Relaxed point defects in PdSe2O5 (C2/c)

Each is one defect in a periodic cell, named by the atoms that it adds and removes. Nearby atoms may have rearranged, and its site needn't be the most stable one. Unless it was free, the lattice is the bulk crystal's, which may come from another functional.

One Pd vacancy (O50Pd9Se20, charge -2), loosely relaxed in r2SCAN+rVV10:
79
Lattice="6.0857 -8.397 0.0329 -8.2571 -2.799 6.6901 -3.9142 -8.397 -6.7558" pbc="T T T"
Se 0.032 -14.417 -5.555
O 1.645 -13.737 -5.183
O -4.47 -10.903 -5.143
Se -2.928 -11.667 -4.619
Se -2.848 -6.023 -4.575
O -0.275 -9.951 -4.314
O -0.213 -15.481 -4.231
O -6.562 -9.678 -3.494
O -0.53 -12.454 -3.391
Pd 1.042 -11.18 -3.402
Pd -4.985 -8.363 -3.441
O -3.475 -12.661 -3.332
O -3.453 -7.067 -3.332
O -0.442 -6.868 -3.348
O -3.675 -9.663 -2.557
O -3.7 -15.302 -2.536
O 2.338 -12.428 -2.477
Se -1.037 -13.505 -2.16
Se -7.097 -10.689 -2.234
Se -0.929 -7.949 -2.133
O -5.533 -11.447 -1.752
O 0.519 -14.271 -1.691
O 0.619 -8.663 -1.648
Se -3.978 -10.692 -1.256
Se -3.974 -16.312 -1.195
Se -4.009 -5.104 -1.241
Se 2.208 -7.852 -1.07
O -7.353 -15.241 -0.918
O 4.489 -9.837 -0.923
O -7.38 -9.651 -0.928
O -1.332 -12.505 -0.822
O -1.325 -6.96 -0.802
O -7.576 -12.682 -0.2
Pd -6.035 -13.958 -0.068
Pd -6.072 -8.375 -0.058
O -7.623 -7.073 -0.125
O 4.24 -6.99 -0.134
O -1.616 -4.36 -0.062
O -4.468 -15.236 0.029
Pd -0.012 -11.22 0.024
O -1.563 -9.924 -0.038
O -4.522 -9.673 0.004
Pd -0.05 -5.64 0.032
O -10.323 -12.605 0.099
O -4.547 -4.127 0.056
O 1.492 -6.915 0.164
O -4.76 -12.638 0.767
O -4.752 -7.091 0.787
O 1.297 -9.945 0.893
O -10.572 -9.76 0.887
O 1.269 -4.357 0.881
Se -8.293 -11.746 1.034
Se -2.074 -14.493 1.206
Se -2.105 -8.905 1.222
Se -2.111 -3.282 1.16
O -6.703 -10.934 1.612
O -0.551 -8.148 1.717
O -6.603 -5.324 1.655
Se -5.155 -11.648 2.097
Se -5.047 -6.092 2.125
Se 1.012 -8.907 2.198
O -8.422 -7.168 2.442
O -2.41 -9.934 2.523
O -2.384 -4.294 2.501
O -5.642 -12.729 3.313
O -2.629 -12.528 3.299
O -2.609 -6.936 3.295
Pd -1.097 -11.231 3.404
Pd -7.126 -8.417 3.367
O -5.555 -7.142 3.356
Pd -1.086 -5.6 3.361
O 0.48 -9.917 3.46
O -5.871 -4.115 4.197
O -5.81 -9.646 4.279
Se -3.235 -13.574 4.54
Se -3.156 -7.931 4.582
O -1.615 -8.694 5.108
O -7.727 -5.858 5.147
Se -6.114 -5.179 5.52

One Se vacancy (O50Pd10Se19, charge -4), loosely relaxed in r2SCAN+rVV10:
79
Lattice="6.0857 -8.397 0.0329 -8.2571 -2.799 6.6901 -3.9142 -8.397 -6.7558" pbc="T T T"
Se 0.411 -14.364 -5.404
O 1.785 -13.585 -4.981
O -4.409 -10.919 -5.022
Se -2.882 -11.783 -4.585
O -0.255 -9.998 -4.309
O 0.106 -15.505 -4.094
O -0.697 -6.793 -3.498
O -0.493 -12.495 -3.365
O -6.408 -9.637 -3.419
O -3.408 -12.809 -3.339
Pd 1.066 -11.201 -3.344
Pd -4.748 -8.367 -3.183
O -3.215 -7.093 -2.793
O -3.805 -15.405 -2.606
O 2.394 -12.364 -2.373
O -3.556 -9.841 -2.417
Se -1.609 -7.699 -2.362
Se -7.016 -10.684 -2.236
Se -0.978 -13.567 -2.142
O -5.51 -11.533 -1.702
O 0.458 -8.687 -1.698
O 0.582 -14.257 -1.607
Se 1.884 -7.978 -1.211
Se -3.95 -5.062 -1.167
Se -4.057 -16.577 -1.084
Se -3.948 -10.841 -1.129
O -7.369 -15.225 -0.967
O -7.335 -9.723 -0.881
O -1.515 -6.827 -0.861
O -1.314 -12.54 -0.828
O 4.887 -9.618 -0.722
Pd -5.842 -19.351 -0.23
O -7.608 -12.674 -0.141
O -10.474 -12.436 -0.078
O -1.629 -9.973 -0.061
O -7.611 -7.157 -0.085
O -1.588 -4.212 -0.075
O -4.392 -18.018 -0.021
O -4.5 -15.301 -0.013
Pd -6.051 -14.021 -0.035
Pd -0.024 -11.209 0.035
Pd -6.055 -8.438 -0.009
O 4.733 -6.968 -0.033
Pd -0.101 -5.635 -0.035
O -4.515 -9.776 0.091
O 1.408 -6.933 0.092
O -4.549 -4.083 0.126
O 1.266 -4.36 0.816
O -4.771 -12.698 0.875
O 1.258 -9.889 0.9
O -4.784 -7.135 0.854
Se -8.221 -11.71 1.129
Se -2.156 -14.526 1.153
Se -2.161 -8.924 1.166
Se -2.082 -3.223 1.225
O -6.672 -5.343 1.632
O -6.673 -10.931 1.668
O -0.633 -8.139 1.658
Se -5.117 -11.669 2.177
Se 0.942 -8.825 2.19
Se -5.129 -6.103 2.16
O -2.443 -9.961 2.477
O -8.579 -7.07 2.462
O -2.403 -4.277 2.493
O -2.758 -6.908 3.206
O -2.666 -12.476 3.345
Pd -7.325 -8.42 3.335
Pd -1.098 -5.711 3.313
O -5.635 -12.71 3.409
Pd -1.094 -11.207 3.354
O 0.465 -9.915 3.413
O -5.706 -7.134 3.38
O -5.834 -4.128 4.1
O -6.011 -9.665 4.197
Se -3.248 -7.927 4.514
Se -3.171 -13.448 4.662
O -1.723 -8.696 4.815
O -7.684 -5.856 5.028
Se -6.097 -5.114 5.459

One Se vacancy (O50Pd10Se19, charge -3, atomic moments summing to 0.9 μB), loosely relaxed in r2SCAN+rVV10:
79
Lattice="6.0857 -8.397 0.0329 -8.2571 -2.799 6.6901 -3.9142 -8.397 -6.7558" pbc="T T T"
Se 0.411 -14.387 -5.402
O 1.879 -13.729 -5.088
O -4.403 -10.923 -5.059
Se -2.876 -11.779 -4.609
O -0.254 -9.999 -4.304
O 0.105 -15.465 -4.051
O -0.673 -6.799 -3.496
O -3.427 -12.791 -3.353
O -0.461 -12.507 -3.376
Pd 1.079 -11.201 -3.351
O -6.402 -9.625 -3.441
Pd -4.74 -8.36 -3.185
O -3.2 -7.099 -2.786
O -3.775 -15.356 -2.566
O 2.398 -12.394 -2.415
O -3.557 -9.843 -2.438
Se -1.597 -7.708 -2.371
Se -7.022 -10.67 -2.263
Se -0.954 -13.569 -2.145
O -5.526 -11.521 -1.712
O 0.491 -8.705 -1.703
O 0.588 -14.268 -1.591
Se -4.071 -16.376 -1.189
Se 1.915 -7.99 -1.223
Se -3.93 -5.074 -1.189
Se -3.962 -10.826 -1.141
O -7.417 -15.212 -0.936
O -7.371 -9.705 -0.913
O -1.488 -6.848 -0.863
O -1.299 -12.531 -0.841
O 4.865 -9.658 -0.798
Pd -5.927 -19.427 -0.151
O -7.633 -12.651 -0.139
O -10.515 -12.469 -0.064
O -7.652 -7.16 -0.083
O -1.572 -4.236 -0.097
O -4.518 -15.237 -0.022
Pd -6.096 -13.976 -0.039
Pd -0.009 -11.218 0.028
O -1.616 -9.979 -0.034
Pd -6.081 -8.437 -0.022
O 4.626 -7.085 0.005
Pd -0.078 -5.655 -0.046
O -4.527 -9.759 0.073
O 1.432 -6.949 0.085
O -4.527 -4.082 0.098
O -10.741 -9.781 0.354
O -4.808 -12.67 0.84
O 1.284 -4.376 0.813
O 1.292 -9.923 0.9
O -4.79 -7.156 0.852
Se -2.141 -14.51 1.173
Se -8.234 -11.695 1.15
Se -2.133 -8.909 1.173
Se -2.065 -3.238 1.186
O -6.654 -5.34 1.62
O -6.688 -10.916 1.676
O -0.591 -8.127 1.665
Se -5.118 -6.111 2.146
Se -5.125 -11.654 2.166
Se 0.982 -8.844 2.159
O -2.421 -9.905 2.519
O -8.562 -7.06 2.477
O -2.389 -4.287 2.474
O -2.634 -12.48 3.299
Pd -7.305 -8.42 3.343
O -2.733 -6.884 3.252
Pd -1.112 -5.649 3.319
O -5.615 -12.716 3.388
Pd -1.082 -11.185 3.352
O 0.468 -9.87 3.429
O -5.681 -7.125 3.388
O -5.838 -4.105 4.114
O -5.986 -9.669 4.187
Se -3.265 -7.89 4.541
Se -3.164 -13.481 4.587
O -1.72 -8.657 4.947
O -7.679 -5.872 4.996
Se -6.112 -5.116 5.452

One interstitial O atom (O51Pd10Se20, charge -2), loosely relaxed in r2SCAN+rVV10:
81
Lattice="6.0857 -8.397 0.0329 -8.2571 -2.799 6.6901 -3.9142 -8.397 -6.7558" pbc="T T T"
Se 0.201 -14.423 -5.581
O 1.662 -13.741 -5.176
O -4.483 -10.881 -5.055
Se -2.425 -6.424 -4.673
Se -2.909 -11.635 -4.569
O -0.272 -9.981 -4.369
O -0.174 -15.519 -4.286
O -1.041 -7.406 -4.292
O -0.492 -12.46 -3.513
Pd 1.068 -11.164 -3.463
O -6.552 -9.682 -3.459
Pd -4.962 -8.369 -3.451
Pd -4.972 -13.977 -3.416
O -3.419 -7.095 -3.409
O -3.439 -12.644 -3.293
O -3.644 -15.287 -2.622
O 2.414 -12.367 -2.573
O -3.642 -9.671 -2.552
Se -0.973 -13.521 -2.28
O -0.594 -5.916 -2.299
Se -7.072 -10.711 -2.204
Se -1.112 -7.508 -1.973
O 0.481 -8.387 -1.855
O 0.6 -14.247 -1.825
O -5.504 -11.456 -1.727
Se -3.939 -5.07 -1.37
Se -3.964 -16.294 -1.287
Se -3.945 -10.695 -1.252
Se 2.006 -7.786 -1.093
O -7.38 -15.248 -1.026
O -1.27 -12.516 -0.942
O 4.676 -9.781 -0.872
O -7.363 -9.67 -0.899
O -1.41 -7.07 -0.315
O -1.484 -15.444 -0.199
O -7.589 -12.72 -0.188
Pd -6.025 -8.356 -0.155
O -4.453 -15.239 -0.061
Pd -6.069 -13.99 -0.105
O -10.675 -12.56 -0.052
Pd 0.02 -11.232 -0.058
O -1.538 -9.952 -0.062
O 4.482 -7.136 -0.139
O 1.587 -12.513 -0.024
O -4.502 -9.673 0.002
O -1.604 -4.335 0.052
O 1.417 -7.025 0.317
Pd -0.101 -5.679 0.316
O -10.911 -9.943 0.474
O -4.687 -7.007 0.529
O -4.82 -12.654 0.797
O 1.301 -9.944 0.818
O 1.274 -4.293 0.901
Se -8.275 -11.699 1.049
Se -2.032 -14.447 1.077
Se -2.086 -8.971 1.221
Se -2.129 -3.256 1.249
O -6.73 -10.87 1.629
O -6.553 -5.323 1.582
O -0.56 -8.252 1.837
Se -4.951 -6.089 1.928
Se -5.176 -11.617 2.087
Se 1.03 -8.976 2.184
O -8.443 -7.087 2.324
O -2.389 -10.053 2.498
O -2.405 -4.247 2.597
O -5.402 -7.265 3.054
O -2.591 -6.888 3.194
O -2.66 -12.557 3.266
O -5.669 -12.637 3.358
Pd -1.071 -11.303 3.363
O 0.539 -10.063 3.41
Pd -7.166 -8.191 3.456
O -5.853 -4.216 4.156
Se -3.226 -13.577 4.505
O -5.894 -9.319 4.535
Se -3.15 -7.904 4.458
O -1.59 -8.654 4.937
O -7.757 -5.955 4.983
Se -6.197 -5.198 5.488
Pd -2.25 -11.237 6.593

One interstitial O atom (O51Pd10Se20, charge -1, atomic moments summing to 1 μB), loosely relaxed in r2SCAN+rVV10:
81
Lattice="6.0857 -8.397 0.0329 -8.2571 -2.799 6.6901 -3.9142 -8.397 -6.7558" pbc="T T T"
Se 0.193 -14.429 -5.576
O 1.657 -13.742 -5.166
O -4.49 -10.88 -5.089
Se -2.92 -11.651 -4.628
Se -2.473 -6.347 -4.627
O -0.267 -9.957 -4.353
O -0.177 -15.522 -4.281
O -1.014 -7.255 -4.19
O -0.502 -12.45 -3.51
Pd 1.065 -11.16 -3.453
O -6.543 -9.693 -3.479
O -3.442 -12.663 -3.354
Pd -4.965 -8.37 -3.441
O -3.428 -7.078 -3.371
O -3.647 -15.281 -2.637
O 2.394 -12.374 -2.561
O -3.636 -9.68 -2.579
Se -0.992 -13.509 -2.276
Se -7.062 -10.718 -2.218
O -0.48 -5.925 -2.17
Se -1.107 -7.549 -2.004
O 0.467 -8.435 -1.862
O 0.574 -14.246 -1.817
O -5.496 -11.476 -1.749
Se -3.964 -5.077 -1.355
Se -3.963 -16.279 -1.293
Se -3.942 -10.699 -1.272
Se 1.988 -7.808 -1.101
O -7.364 -15.232 -1.028
O -1.289 -12.51 -0.934
O 4.709 -9.761 -0.869
O -7.356 -9.685 -0.908
O -1.463 -7.083 -0.346
O -1.498 -15.468 -0.168
O -7.588 -12.692 -0.18
Pd -6.025 -8.365 -0.161
O -4.459 -15.226 -0.067
Pd -6.065 -13.977 -0.094
O -10.658 -12.557 -0.05
Pd 0.005 -11.227 -0.055
O -1.554 -9.949 -0.061
O 4.493 -7.137 -0.128
O 1.566 -12.512 -0.013
O -4.499 -9.679 -0.02
O -1.637 -4.325 0.006
Pd -0.167 -5.687 0.236
O 1.368 -7.004 0.272
O -4.691 -7.011 0.519
O -10.878 -9.953 0.554
O -4.807 -12.66 0.805
O 1.291 -9.936 0.813
O 1.227 -4.313 0.832
Se -2.028 -14.466 1.108
Se -8.235 -11.685 1.069
Se -2.105 -8.979 1.228
Se -2.14 -3.246 1.225
O -6.701 -10.862 1.649
O -6.554 -5.33 1.594
O -0.57 -8.243 1.82
Se -4.952 -6.097 1.919
Se -5.151 -11.632 2.104
Se 1.02 -8.972 2.182
O -8.423 -7.097 2.374
O -2.393 -10.052 2.511
O -2.398 -4.266 2.553
O -5.384 -7.286 3.045
O -2.585 -6.894 3.189
O -2.651 -12.559 3.27
Pd -1.051 -5.593 3.29
O -5.659 -12.642 3.375
Pd -1.067 -11.3 3.359
O 0.533 -10.051 3.412
Pd -7.13 -8.209 3.475
O -5.848 -4.208 4.154
Se -3.223 -13.573 4.51
O -5.863 -9.386 4.495
Se -3.14 -7.9 4.465
O -1.586 -8.656 4.953
O -7.745 -5.95 4.982
Se -6.18 -5.193 5.484
Pd -2.229 -11.226 6.63

One interstitial Pd atom (O50Pd11Se20, charge +2), loosely relaxed in r2SCAN+rVV10:
81
Lattice="6.0857 -8.397 0.0329 -8.2571 -2.799 6.6901 -3.9142 -8.397 -6.7558" pbc="T T T"
Se 0.048 -14.403 -5.41
O 1.651 -13.682 -5.062
Se -2.929 -11.627 -4.607
Se -2.884 -6.023 -4.52
O -0.233 -9.931 -4.227
O -0.286 -15.356 -4.035
Pd -5.01 -13.996 -3.377
O -3.53 -12.607 -3.371
O -0.482 -12.484 -3.401
Pd 1.081 -11.193 -3.356
O -6.628 -9.627 -3.424
Pd -5.079 -8.321 -3.346
O -3.497 -7.099 -3.334
O -0.501 -6.851 -3.348
O -3.77 -9.654 -2.602
O -3.678 -15.237 -2.527
O 2.372 -12.486 -2.485
Se -7.139 -10.695 -2.177
Se -1.024 -13.476 -2.117
Se -1.004 -7.905 -2.113
O -5.576 -11.463 -1.744
O 0.555 -8.67 -1.655
O -5.45 -17.109 -1.6
O 0.518 -14.271 -1.624
Se -4.029 -10.685 -1.264
Se -3.851 -16.197 -1.157
Se -3.998 -5.117 -1.212
Se 2.086 -7.872 -1.135
O 4.739 -9.515 -1.019
Pd -5.058 -18.989 -0.916
O -7.431 -9.687 -0.858
O -7.369 -15.336 -0.83
O -1.305 -12.441 -0.815
O -1.313 -6.919 -0.767
O -10.526 -12.35 -0.186
O -7.632 -12.702 -0.107
O -7.663 -7.094 -0.086
O -1.625 -4.318 -0.084
Pd -6.075 -13.971 -0.023
Pd 0.019 -11.181 0.031
O -1.549 -9.906 -0.012
O -4.541 -9.672 -0.005
Pd -6.112 -8.399 -0.028
Pd -0.033 -5.588 0.024
O -4.485 -15.229 0.075
O 1.521 -6.861 0.127
O -4.513 -4.092 0.064
O 4.435 -7.202 0.215
O -4.791 -12.647 0.774
O -4.783 -7.147 0.825
O 1.268 -4.233 0.835
O 1.33 -9.889 0.867
O -10.638 -9.8 0.898
Pd -1.064 -0.58 0.925
Se -2.091 -14.464 1.222
Se -8.183 -11.695 1.163
Se -2.262 -3.378 1.172
Se -2.077 -8.91 1.257
O -6.6 -5.319 1.627
O -0.664 -2.47 1.59
O -6.649 -10.9 1.678
O -0.54 -8.127 1.752
Se -5.091 -11.671 2.13
Se -5.062 -6.11 2.128
Se 1.023 -8.89 2.192
O -8.462 -7.098 2.494
O -2.427 -4.352 2.529
O -2.341 -9.96 2.577
O -2.574 -12.557 3.241
Pd -1.03 -11.281 3.33
O -5.588 -12.731 3.364
O 0.511 -9.962 3.432
Pd -7.173 -8.387 3.372
O -5.608 -7.101 3.411
O -2.583 -6.977 3.373
O -5.811 -4.221 4.05
O -5.86 -9.645 4.252
Se -3.184 -13.508 4.527
Se -3.183 -7.951 4.616
O -7.745 -5.873 5.09
Se -6.139 -5.153 5.44

One interstitial Pd atom (O50Pd11Se20, charge +1, atomic moments summing to 2.9 μB), loosely relaxed in r2SCAN+rVV10:
81
Lattice="6.0857 -8.397 0.0329 -8.2571 -2.799 6.6901 -3.9142 -8.397 -6.7558" pbc="T T T"
Se 0.063 -14.343 -5.429
O -4.513 -10.891 -5.167
O 1.679 -13.657 -5.063
Se -2.912 -11.658 -4.609
Se -2.855 -5.953 -4.442
O -0.235 -9.921 -4.27
O -0.239 -15.339 -4.081
O -6.565 -9.619 -3.467
Pd -5.004 -13.991 -3.374
O -3.496 -12.637 -3.354
O -0.506 -12.444 -3.374
Pd 1.066 -11.169 -3.362
Pd -5.024 -8.285 -3.332
O -0.494 -6.854 -3.328
O -3.478 -7.016 -3.244
O -3.714 -9.629 -2.571
O -3.694 -15.269 -2.529
O 2.351 -12.438 -2.448
Se -7.095 -10.681 -2.227
Se -1.035 -13.463 -2.113
Se -1.002 -7.923 -2.109
O -5.54 -11.443 -1.764
O 0.56 -8.686 -1.651
O -5.504 -17.083 -1.574
O 0.51 -14.244 -1.622
Se -3.992 -10.675 -1.261
Se -3.9 -16.218 -1.154
Se -4.013 -5.094 -1.192
Se 2.092 -7.885 -1.118
O 4.521 -9.768 -1.048
O -7.402 -9.669 -0.909
Pd -5.16 -19.084 -0.764
O -7.376 -15.278 -0.842
O -1.322 -12.446 -0.795
O -1.323 -6.948 -0.759
O -1.561 -15.485 -0.092
O -7.607 -12.672 -0.145
O -10.494 -12.51 -0.102
Pd -6.093 -8.388 -0.05
O -1.621 -4.357 -0.069
Pd -6.059 -13.943 -0.044
O -1.564 -9.906 -0.001
O -4.533 -9.673 0.002
Pd -0.039 -5.623 0.041
O -4.474 -15.204 0.069
Pd 0.002 -11.184 0.058
O 4.397 -7.071 0.118
O 1.508 -6.894 0.144
O -4.526 -4.085 0.094
O -4.775 -12.616 0.753
O -4.763 -7.13 0.799
O 1.278 -4.291 0.846
Pd -0.955 -0.499 0.787
O 1.307 -9.903 0.922
O -10.584 -9.744 1.014
Se -8.192 -11.685 1.119
Se -2.072 -14.476 1.195
Se -2.2 -3.36 1.167
Se -2.108 -8.905 1.261
O -6.591 -5.33 1.623
O -6.659 -10.886 1.653
O -0.562 -8.131 1.762
Se -5.095 -11.646 2.108
Se -5.051 -6.114 2.118
Se 0.992 -8.888 2.236
O -8.44 -7.133 2.449
O -2.405 -4.319 2.534
O -2.381 -9.949 2.573
O -2.597 -12.577 3.217
O -5.6 -12.721 3.324
Pd -1.069 -11.29 3.335
Pd -7.159 -8.405 3.361
O -5.585 -7.133 3.377
O -2.598 -6.947 3.359
O 0.464 -9.946 3.479
O -5.854 -4.228 4.094
O -5.859 -9.656 4.268
Se -3.232 -13.607 4.438
Se -3.186 -7.918 4.619
O -7.775 -5.912 5.07
Se -6.157 -5.231 5.437

One interstitial Se atom (O50Pd10Se21, charge +4), loosely relaxed in r2SCAN+rVV10:
81
Lattice="6.0857 -8.397 0.0329 -8.2571 -2.799 6.6901 -3.9142 -8.397 -6.7558" pbc="T T T"
Pd -3.983 -8.413 -6.634
Se -0.427 -14.68 -5.441
O -4.398 -10.902 -5.113
O 1.711 -13.569 -4.815
Se -2.881 -11.688 -4.561
O -0.149 -9.925 -4.171
O -0.411 -15.505 -4.003
Se -2.984 -5.757 -3.998
O -6.535 -9.764 -3.472
O -0.499 -12.501 -3.364
O -0.362 -6.889 -3.379
O -3.471 -12.725 -3.338
Pd 1.108 -11.261 -3.317
Pd -5.077 -8.421 -3.319
O -3.478 -7.114 -3.181
O -3.596 -15.323 -2.784
O -3.721 -9.696 -2.583
O 2.408 -12.669 -2.484
Se -7.038 -10.786 -2.188
Se -1.056 -13.509 -2.114
Se -0.923 -7.907 -2.133
Se -3.603 -16.686 -1.852
O -5.5 -11.534 -1.683
O 0.507 -14.336 -1.632
O 0.641 -8.682 -1.604
Se -3.957 -10.71 -1.24
Se 2.203 -7.97 -1.216
Se -4.045 -5.261 -1.104
O -7.348 -9.719 -0.905
O -1.34 -12.525 -0.776
O 4.809 -9.729 -0.754
O -1.249 -6.881 -0.839
Pd -6.181 -13.913 -0.155
O -7.664 -12.575 -0.104
O -1.538 -9.929 -0.141
O -7.649 -7.153 -0.077
O -1.506 -4.334 -0.072
Se -5.888 -16.733 -0.032
O -4.747 -15.44 -0.001
O -10.6 -12.327 0.031
Pd -0.023 -11.244 -0.007
O -4.488 -9.683 0.012
Pd -6.069 -8.417 -0.038
Pd 0.066 -5.602 0.029
O -4.536 -4.128 0.043
O 1.654 -6.934 0.139
O 4.315 -7.259 0.217
O -11.028 -9.603 0.734
O -4.825 -12.842 0.835
O -4.799 -7.049 0.801
O 1.324 -10.034 0.886
O 1.361 -4.322 0.884
Se -2.107 -8.916 1.099
Se -2.131 -14.58 1.213
Se -2.031 -3.276 1.159
Se -8.135 -11.634 1.254
O -0.501 -8.128 1.563
O -6.549 -10.924 1.702
O -6.677 -5.322 1.743
Se 1.051 -8.818 1.981
Se -5.056 -5.906 1.997
Se -5.037 -11.792 2.149
O -2.4 -9.892 2.439
O -8.439 -7.169 2.529
O -2.358 -4.273 2.5
O -2.684 -6.905 2.962
Pd -1.083 -5.622 3.203
O -2.613 -12.461 3.337
O -5.583 -12.78 3.43
Pd -1.093 -11.123 3.367
O 0.465 -9.723 3.45
Pd -7.078 -8.391 3.386
O -5.418 -7.046 3.393
Se -3.64 -7.658 4.122
O -5.853 -3.96 4.205
O -5.77 -9.646 4.259
Se -3.102 -13.508 4.589
O -1.345 -8.818 4.953
O -7.621 -5.828 5.05
O -3.625 -6.655 5.465
Se -6.123 -4.958 5.543

O in place of one Pd atom (O51Pd9Se20, charge -2), loosely relaxed in r2SCAN+rVV10:
80
Lattice="6.0857 -8.397 0.0329 -8.2571 -2.799 6.6901 -3.9142 -8.397 -6.7558" pbc="T T T"
O -3.691 -8.05 -5.726
Se 0.032 -14.399 -5.561
O -4.46 -10.912 -5.18
O 1.713 -13.732 -5.1
Se -2.922 -11.674 -4.664
O -0.248 -9.977 -4.365
Se -2.891 -5.978 -4.413
O -0.239 -15.447 -4.236
O -6.55 -9.687 -3.545
Pd -4.997 -13.983 -3.394
O -3.466 -12.647 -3.355
O -0.531 -12.428 -3.387
Pd 1.06 -11.179 -3.411
Pd -5.017 -8.335 -3.428
O -0.493 -6.872 -3.403
O -3.52 -6.932 -3.16
O -3.676 -9.62 -2.579
O -3.69 -15.291 -2.524
O 2.343 -12.421 -2.455
Se -7.07 -10.694 -2.274
Se -1.056 -13.475 -2.162
Se -0.974 -7.959 -2.181
O -5.506 -11.44 -1.786
O 0.493 -14.235 -1.67
O 0.589 -8.683 -1.734
Se -3.964 -10.664 -1.286
Se -3.955 -16.337 -1.216
Se -4.032 -5.087 -1.207
Se 2.147 -7.874 -1.127
O -7.368 -9.655 -0.97
O -7.312 -15.29 -0.868
O 4.509 -9.821 -0.938
O -1.359 -12.477 -0.822
O -1.344 -6.973 -0.846
O -7.5 -12.694 -0.245
O 4.212 -6.921 -0.155
O -1.538 -15.465 -0.133
Pd -5.982 -13.985 -0.073
O -1.573 -9.884 -0.062
Pd -6.065 -8.37 -0.102
O -1.632 -4.36 -0.086
Pd -0.037 -11.193 0.021
O -4.517 -9.67 -0.01
Pd -0.074 -5.649 -0.004
O -4.45 -15.312 0.054
O -10.206 -12.7 0.064
O 1.511 -12.489 0.103
O 1.437 -6.956 0.12
O -4.717 -12.637 0.734
O -4.754 -7.077 0.748
O 1.281 -9.907 0.851
O 1.26 -4.394 0.857
Se -8.258 -11.782 0.979
O -10.783 -10.06 1.074
Se -2.107 -3.275 1.141
Se -2.084 -14.49 1.163
Se -2.116 -8.893 1.22
O -6.683 -10.952 1.591
O -6.615 -5.333 1.633
O -0.568 -8.129 1.723
Se -5.126 -11.652 2.064
Se -5.056 -6.098 2.101
Se 1.005 -8.891 2.175
O -8.453 -7.176 2.386
O -2.412 -9.938 2.506
O -2.382 -4.289 2.482
O -5.609 -12.745 3.276
O -2.611 -12.53 3.282
Pd -7.159 -8.425 3.312
O -5.567 -7.171 3.308
O -2.615 -6.924 3.327
Pd -1.08 -11.236 3.367
O 0.495 -9.918 3.431
O -5.849 -4.123 4.154
O -5.849 -9.643 4.252
Se -3.221 -13.564 4.53
Se -3.144 -7.947 4.596
O -1.589 -8.724 5.087
O -7.701 -5.864 5.121
Se -6.06 -5.232 5.448

O in place of one Pd atom (O51Pd9Se20, charge -1, atomic moments summing to 0.9 μB), loosely relaxed in r2SCAN+rVV10:
80
Lattice="6.0857 -8.397 0.0329 -8.2571 -2.799 6.6901 -3.9142 -8.397 -6.7558" pbc="T T T"
Se -0.009 -14.436 -5.556
O -3.803 -8.121 -5.576
O -4.439 -10.908 -5.179
O 1.74 -13.754 -5.131
Se -2.906 -11.683 -4.666
O -0.228 -9.973 -4.364
Se -2.949 -5.936 -4.348
O -0.253 -15.431 -4.19
O -6.53 -9.68 -3.542
Pd -5.001 -13.976 -3.398
O -3.461 -12.656 -3.367
O -0.504 -12.453 -3.4
Pd 1.072 -11.19 -3.41
Pd -5.027 -8.325 -3.393
O -0.508 -6.903 -3.441
O -3.542 -6.922 -3.112
O -3.687 -9.611 -2.581
O -3.692 -15.274 -2.533
O 2.351 -12.446 -2.472
Se -7.069 -10.696 -2.277
Se -1.05 -13.469 -2.154
Se -0.995 -7.954 -2.188
O -5.508 -11.445 -1.786
O 0.567 -8.7 -1.751
O 0.492 -14.23 -1.632
Se -3.971 -10.663 -1.285
Se -3.955 -16.328 -1.24
Se 2.117 -7.909 -1.172
Se -4.029 -5.075 -1.187
O -7.373 -9.657 -0.978
O 4.633 -9.735 -0.932
O -1.331 -6.942 -0.873
O -7.326 -15.303 -0.849
O -1.36 -12.449 -0.837
O -7.497 -12.696 -0.234
O -1.544 -15.479 -0.127
Pd -5.99 -14.003 -0.067
O -1.586 -9.864 -0.068
Pd -6.07 -8.374 -0.101
O 4.258 -6.989 -0.087
O -1.615 -4.339 -0.095
O -10.266 -12.58 -0.024
Pd -0.043 -11.166 0.019
O -4.519 -9.67 -0.015
Pd -0.052 -5.629 -0.029
O -4.46 -15.336 0.055
O 1.524 -12.444 0.093
O 1.464 -6.939 0.07
O -4.71 -12.668 0.736
O 1.273 -9.873 0.836
O -4.76 -7.097 0.766
O 1.285 -4.381 0.839
Se -8.196 -11.761 1.004
Se -2.09 -3.266 1.139
Se -2.085 -14.498 1.169
O -10.911 -10.283 1.209
Se -2.126 -8.871 1.216
O -6.639 -10.951 1.602
O -6.615 -5.345 1.62
O -0.575 -8.096 1.711
Se -5.082 -11.682 2.073
Se -5.069 -6.113 2.115
Se 0.992 -8.861 2.162
O -8.459 -7.185 2.395
O -2.41 -9.912 2.507
O -2.375 -4.282 2.476
O -2.585 -12.543 3.247
O -5.598 -12.748 3.292
Pd -1.067 -11.228 3.327
Pd -7.169 -8.444 3.298
O -5.585 -7.186 3.323
O -2.628 -6.91 3.338
O 0.495 -9.89 3.419
O -5.839 -4.134 4.083
O -5.856 -9.689 4.202
Se -3.187 -13.531 4.543
Se -3.153 -7.938 4.598
O -1.595 -8.722 5.092
O -7.676 -5.879 5.07
Se -6.059 -5.181 5.431
